Relaxed structures: Bi2Te3 on PtSeS

In the stack, the two sheets are strained by up to about 3% to share a cell.

The stack (Bi18Pt13S13Se13Te27), relaxed in r2SCAN+rVV10:
84
Lattice="13.0572 0 0 -6.5286 11.3079 0 0 0 27.5254" pbc="T T F"
Se 2.02 0.576 7
Se 11.55 1.457 6.989
Se 8.024 2.332 7.007
Se 4.526 3.192 7.014
Se 1.02 4.066 7.004
Se -2.51 4.932 7.011
Se 7.026 5.791 7.014
Se 3.519 6.666 7.014
Se 0.002 7.541 7.017
Se -3.516 8.398 7.012
Se 6.022 9.264 6.997
Se 2.499 10.152 7.002
Se -1.01 11.022 7.016
Pt 9.54 0.877 8.337
Pt -0.997 3.48 8.342
Pt 4.012 8.701 8.349
Pt 6.527 11.304 8.325
Pt 6.026 1.742 8.363
Pt 2.516 2.606 8.352
Pt 8.538 4.352 8.36
Pt 5.021 5.217 8.366
Pt 1.511 6.091 8.361
Pt -2.006 6.956 8.363
Pt 7.528 7.823 8.355
Pt 0.498 9.572 8.36
Pt -3.015 10.432 8.358
S 0.507 2.014 9.542
S 4.517 10.743 9.537
S 7.54 0.299 9.572
S 4.014 1.147 9.576
S 10.062 2.902 9.556
S 6.533 3.771 9.586
S 3.01 4.632 9.581
S -0.49 5.503 9.576
S 9.042 6.381 9.581
S 5.512 7.257 9.573
S 2.005 8.132 9.578
S -1.511 8.985 9.585
S -5.039 9.852 9.556
Te 4.664 2.692 12.941
Te 2.486 6.449 12.944
Te 6.848 6.445 12.944
Te -1.873 6.459 12.944
Te 0.307 10.209 12.946
Te 0.302 2.704 12.975
Te 8.993 2.678 12.959
Te -4.02 10.231 12.961
Te 4.669 10.202 12.981
Bi 0.314 0.167 14.705
Bi 4.661 0.169 14.684
Bi 9.004 0.17 14.696
Bi -1.865 3.946 14.694
Bi 2.492 3.948 14.689
Bi 6.836 3.939 14.685
Bi -4.038 7.701 14.684
Bi 0.309 7.711 14.678
Bi 4.663 7.702 14.692
Te 2.489 1.425 16.748
Te 11.191 1.427 16.743
Te 0.307 5.193 16.748
Te -1.865 8.967 16.747
Te 2.486 8.962 16.747
Te 6.836 8.967 16.747
Te 6.844 1.428 16.753
Te 4.661 5.192 16.758
Te 9.012 5.201 16.752
Bi 0.31 2.685 18.809
Bi 4.661 2.686 18.807
Bi 9.012 2.68 18.808
Bi 6.84 6.449 18.807
Bi -1.867 6.452 18.809
Bi 2.489 6.453 18.808
Bi -4.042 10.222 18.81
Bi 0.308 10.221 18.809
Bi 4.664 10.22 18.81
Te 0.309 0.169 20.538
Te 4.662 0.169 20.537
Te 9.016 0.171 20.538
Te -1.865 3.939 20.537
Te 2.486 3.938 20.538
Te 6.839 3.939 20.537
Te -4.043 7.709 20.537
Te 0.31 7.709 20.537
Te 4.661 7.71 20.537
